Relaxed structures: P63/mmc WSe2(0001) on Pbam Bi2Al4O9(100)

10 cells of WSe2(0001) on 2 of Bi2Al4O9(100), with [1-100] along [001]; the film is strained by −0.7% and −1.8% in the plane and +1.0% along its normal. The learned potential PET-MAD placed the film on the substrate, for up to three pairs of terminations. DFT then relaxed up to 6 Å on each side of the interface, with the rest of the substrate held and the rest of the film rigid, and the same atoms of each slab alone.

The interface (40 Al, 20 Bi, 90 O, 80 Se and 40 W atoms), relaxed in r2SCAN+rVV10:
270
Lattice="5.6766 0 0 0 16.2032 0 0 0 60.48" pbc="T T F"
Bi 0.001 1.065 6.846
Bi 0.001 9.166 6.846
O 0.001 7.503 8.059
O 0.001 15.604 8.059
O 1.371 1.789 8.17
O 4.304 1.779 8.174
O 1.371 9.891 8.17
O 4.304 9.881 8.174
O 2.837 7.452 8.26
O 2.837 15.554 8.26
Al 2.838 2.262 8.943
Al 2.838 10.364 8.943
Al 1.436 7.83 9.224
Al 4.241 7.832 9.22
Al 1.436 15.932 9.224
Al 4.241 15.933 9.22
O 2.837 3.84 9.564
O 2.837 11.942 9.564
O 5.676 0.478 10.297
O 2.834 0.953 10.264
O 5.676 8.58 10.297
O 2.834 9.054 10.264
O 1.448 6.399 10.366
O 4.227 6.402 10.366
O 1.448 14.501 10.366
O 4.227 14.503 10.366
Al 2.839 5.299 10.489
Al 2.839 13.4 10.489
Bi 0 2.693 10.615
Bi 0 10.794 10.615
Bi 5.676 6.749 11.89
Bi 5.676 14.851 11.89
Al 2.837 1.318 12.035
Al 2.837 9.42 12.035
O 0 4.592 12.078
O 0 12.694 12.078
O 1.407 2.356 12.214
O 4.268 2.356 12.211
O 2.838 4.758 12.158
O 1.407 10.458 12.214
O 4.268 10.458 12.211
O 2.838 12.86 12.158
O 2.838 0 13.179
Al 1.477 4.051 13.179
Al 4.199 4.051 13.179
O 2.838 8.102 13.179
Al 1.477 12.152 13.179
Al 4.199 12.152 13.179
O 2.838 3.345 14.236
O 1.421 5.721 14.153
O 4.256 5.721 14.153
O 2.838 11.447 14.236
O 1.421 13.822 14.153
O 4.256 13.822 14.153
O 0 3.496 14.28
Al 2.838 6.788 14.324
O 0 11.598 14.28
Al 2.838 14.89 14.324
Bi 0 1.337 14.463
Bi 0 9.439 14.463
Bi 0 5.388 15.742
Bi 0 13.49 15.742
Al 2.838 2.737 15.882
O 0 7.547 15.925
Al 2.838 10.839 15.882
O 0 15.649 15.925
O 2.838 7.396 15.969
O 2.838 15.497 15.969
O 1.421 1.67 16.053
O 4.256 1.67 16.053
O 1.421 9.771 16.053
O 4.256 9.771 16.053
Al 1.477 0 17.027
Al 4.199 0 17.027
O 2.838 4.051 17.027
Al 1.477 8.102 17.027
Al 4.199 8.102 17.027
O 2.838 12.152 17.027
O 1.421 6.432 18
O 4.256 6.432 18
O 1.421 14.533 18
O 4.256 14.533 18
O 0 0.554 18.128
O 2.838 0.706 18.084
O 0 8.656 18.128
O 2.838 8.807 18.084
Al 2.838 5.364 18.171
Al 2.838 13.466 18.171
Bi 0 2.713 18.311
Bi 0 10.815 18.311
Bi 0 6.764 19.59
Bi 0 14.866 19.59
Al 2.838 1.313 19.73
Al 2.838 9.415 19.73
O 0 4.605 19.773
O 2.838 4.757 19.817
O 0 12.707 19.773
O 2.838 12.858 19.817
O 1.421 2.381 19.901
O 4.256 2.381 19.901
O 1.421 10.482 19.901
O 4.256 10.482 19.901
O 2.838 0 20.874
Al 1.477 4.051 20.874
Al 4.199 4.051 20.874
O 2.838 8.102 20.874
Al 1.477 12.152 20.874
Al 4.199 12.152 20.874
O 1.399 5.737 21.824
O 1.399 13.838 21.825
O 4.268 13.857 21.849
O 2.844 3.341 21.889
O 4.268 5.755 21.853
O 2.841 11.443 21.886
O 5.666 3.511 21.986
Al 2.822 6.778 22.02
O 5.665 11.611 21.984
Al 2.821 14.878 22.019
Bi 5.665 1.353 22.178
Bi 0.013 9.454 22.168
Bi 5.674 5.408 23.441
Bi 5.667 13.504 23.443
Al 2.886 2.809 23.556
Al 2.903 10.909 23.55
O 4.226 1.652 23.718
O 1.454 1.763 23.69
O 4.229 9.739 23.687
O 1.458 9.878 23.698
O 2.772 7.142 23.8
O 0.045 7.629 23.753
O 2.776 15.238 23.801
O 0.036 15.73 23.76
O 3.09 12.371 24.448
O 3 4.273 24.46
Al 1.466 0.343 24.789
Al 1.466 8.453 24.797
Al 4.273 0.208 24.897
Al 4.269 8.31 24.87
Al 2.841 5.83 25.122
Al 2.866 13.92 25.113
O 2.837 0.61 25.82
O 4.336 6.439 25.766
O 2.848 8.726 25.811
O 4.334 14.55 25.799
O 0.079 0.565 26.016
O 1.405 6.058 26.037
O 0.064 8.686 26.001
O 1.397 14.092 25.985
Bi 0.039 6.999 27.191
Bi 0.097 15.063 27.188
Se 4.233 1.56 30.335
Se 1.397 3.179 30.339
Se 4.238 4.798 30.345
Se 1.392 9.656 30.325
Se 4.224 11.278 30.327
Se 1.388 12.899 30.327
Se 1.402 16.156 30.35
Se 1.418 6.409 30.369
Se 4.224 8.042 30.351
Se 4.213 14.52 30.352
W 0.441 1.564 32.023
W 3.284 3.177 32.022
W 0.448 4.792 32.03
W 3.297 6.417 32.037
W 0.446 8.043 32.02
W 3.276 9.665 32.017
W 0.437 11.278 32.008
W 3.274 12.894 32.017
W 0.441 14.521 32.012
W 3.284 16.148 32.027
Se 4.234 1.559 33.707
Se 1.399 3.175 33.707
Se 4.238 4.793 33.712
Se 1.397 6.422 33.706
Se 4.236 8.05 33.705
Se 1.39 9.665 33.696
Se 4.231 11.281 33.696
Se 1.385 12.898 33.692
Se 4.23 14.516 33.697
Se 1.39 16.139 33.7
Se 0.442 1.559 36.959
Se 3.28 3.179 36.959
Se 0.442 4.799 36.959
Se 3.28 6.42 36.959
Se 0.442 8.04 36.959
Se 3.28 9.66 36.959
Se 0.442 11.281 36.959
Se 3.28 12.901 36.959
Se 0.442 14.521 36.959
Se 3.28 16.142 36.959
W 4.229 1.559 38.64
W 1.391 3.18 38.64
W 4.229 4.8 38.64
W 1.391 6.42 38.64
W 4.229 8.041 38.64
W 1.391 9.661 38.64
W 4.229 11.281 38.64
W 1.391 12.902 38.64
W 4.229 14.522 38.64
W 1.391 16.142 38.64
Se 0.442 1.56 40.321
Se 3.28 3.18 40.321
Se 0.442 4.8 40.321
Se 3.28 6.421 40.321
Se 0.442 8.041 40.321
Se 3.28 9.661 40.321
Se 0.442 11.282 40.321
Se 3.28 12.902 40.321
Se 0.442 14.522 40.321
Se 3.28 16.143 40.321
Se 4.228 1.559 43.573
Se 1.39 3.179 43.573
Se 4.228 4.8 43.573
Se 1.39 6.42 43.573
Se 4.228 8.04 43.573
Se 1.39 9.661 43.573
Se 4.228 11.281 43.573
Se 1.39 12.901 43.573
Se 4.228 14.522 43.573
Se 1.39 16.142 43.573
W 0.44 1.559 45.254
W 3.278 3.179 45.254
W 0.44 4.799 45.254
W 3.278 6.42 45.254
W 0.44 8.04 45.254
W 3.278 9.66 45.254
W 0.44 11.28 45.254
W 3.278 12.901 45.254
W 0.44 14.521 45.254
W 3.278 16.142 45.254
Se 4.229 1.559 46.935
Se 1.391 3.179 46.935
Se 4.229 4.799 46.935
Se 1.391 6.42 46.935
Se 4.229 8.04 46.935
Se 1.391 9.66 46.935
Se 4.229 11.28 46.935
Se 1.391 12.901 46.935
Se 4.229 14.521 46.935
Se 1.391 16.142 46.935
Se 0.45 1.549 50.249
Se 3.289 3.169 50.249
Se 0.45 4.789 50.249
Se 3.289 6.41 50.249
Se 0.45 8.03 50.249
Se 3.289 9.65 50.249
Se 0.45 11.271 50.249
Se 3.289 12.891 50.249
Se 0.45 14.511 50.249
Se 3.289 16.132 50.249
W 4.238 1.55 51.924
W 1.399 3.17 51.924
W 4.238 4.79 51.924
W 1.399 6.411 51.924
W 4.238 8.031 51.924
W 1.399 9.651 51.924
W 4.238 11.272 51.924
W 1.399 12.892 51.924
W 4.238 14.512 51.924
W 1.399 16.133 51.924
Se 0.453 1.55 53.603
Se 3.291 3.17 53.603
Se 0.453 4.791 53.603
Se 3.291 6.411 53.603
Se 0.453 8.031 53.603
Se 3.291 9.652 53.603
Se 0.453 11.272 53.603
Se 3.291 12.892 53.603
Se 0.453 14.513 53.603
Se 3.291 16.133 53.603

The strained slab of P63/mmc WSe2(0001) alone (80 Se and 40 W atoms), relaxed in r2SCAN+rVV10:
120
Lattice="5.6766 0 0 0 16.2032 0 0 0 38.4" pbc="T T F"
Se 4.228 1.539 7.557
Se 1.39 3.16 7.557
Se 4.228 4.78 7.558
Se 1.39 6.4 7.557
Se 4.228 8.021 7.557
Se 1.39 9.641 7.557
Se 4.228 11.261 7.557
Se 1.39 12.882 7.557
Se 4.228 14.502 7.557
Se 1.39 16.122 7.557
W 0.44 1.539 9.236
W 3.278 3.16 9.237
W 0.44 4.78 9.236
W 3.278 6.4 9.237
W 0.44 8.021 9.236
W 3.278 9.641 9.237
W 0.44 11.261 9.236
W 3.278 12.882 9.237
W 0.44 14.502 9.236
W 3.278 16.122 9.237
Se 4.228 1.54 10.918
Se 1.389 3.16 10.918
Se 4.228 4.78 10.918
Se 1.389 6.4 10.918
Se 4.228 8.021 10.918
Se 1.389 9.641 10.918
Se 4.228 11.261 10.918
Se 1.389 12.882 10.917
Se 4.228 14.502 10.918
Se 1.389 16.122 10.918
Se 0.422 1.539 14.213
Se 3.26 3.159 14.213
Se 0.422 4.779 14.213
Se 3.26 6.4 14.213
Se 0.422 8.02 14.213
Se 3.26 9.64 14.213
Se 0.422 11.261 14.213
Se 3.26 12.881 14.213
Se 0.422 14.501 14.213
Se 3.26 16.122 14.213
W 4.21 1.54 15.894
W 1.371 3.16 15.894
W 4.21 4.78 15.894
W 1.371 6.401 15.894
W 4.21 8.021 15.894
W 1.371 9.641 15.894
W 4.21 11.261 15.894
W 1.371 12.882 15.894
W 4.21 14.502 15.894
W 1.371 16.122 15.894
Se 0.422 1.54 17.575
Se 3.26 3.16 17.575
Se 0.422 4.78 17.575
Se 3.26 6.401 17.575
Se 0.422 8.021 17.575
Se 3.26 9.642 17.575
Se 0.422 11.262 17.575
Se 3.26 12.882 17.575
Se 0.422 14.502 17.575
Se 3.26 16.123 17.575
Se 4.208 1.539 20.827
Se 1.37 3.159 20.827
Se 4.208 4.78 20.827
Se 1.37 6.4 20.827
Se 4.208 8.021 20.827
Se 1.37 9.641 20.827
Se 4.208 11.261 20.827
Se 1.37 12.882 20.827
Se 4.208 14.502 20.827
Se 1.37 16.122 20.827
W 0.42 1.539 22.508
W 3.258 3.159 22.508
W 0.42 4.779 22.508
W 3.258 6.4 22.508
W 0.42 8.02 22.508
W 3.258 9.64 22.508
W 0.42 11.261 22.508
W 3.258 12.881 22.508
W 0.42 14.501 22.508
W 3.258 16.122 22.508
Se 4.209 1.539 24.189
Se 1.371 3.159 24.189
Se 4.209 4.779 24.189
Se 1.371 6.4 24.189
Se 4.209 8.02 24.189
Se 1.371 9.64 24.189
Se 4.209 11.261 24.189
Se 1.371 12.881 24.189
Se 4.209 14.501 24.189
Se 1.371 16.122 24.189
Se 0.43 1.529 27.503
Se 3.268 3.149 27.503
Se 0.43 4.769 27.503
Se 3.268 6.39 27.503
Se 0.43 8.01 27.503
Se 3.268 9.63 27.503
Se 0.43 11.251 27.503
Se 3.268 12.871 27.503
Se 0.43 14.491 27.503
Se 3.268 16.112 27.503
W 4.218 1.53 29.178
W 1.379 3.15 29.178
W 4.218 4.771 29.178
W 1.379 6.391 29.178
W 4.218 8.011 29.178
W 1.379 9.632 29.178
W 4.218 11.252 29.178
W 1.379 12.872 29.178
W 4.218 14.492 29.178
W 1.379 16.113 29.178
Se 0.433 1.53 30.857
Se 3.271 3.151 30.857
Se 0.433 4.771 30.857
Se 3.271 6.391 30.857
Se 0.433 8.011 30.857
Se 3.271 9.632 30.857
Se 0.433 11.252 30.857
Se 3.271 12.872 30.857
Se 0.433 14.493 30.857
Se 3.271 16.113 30.857
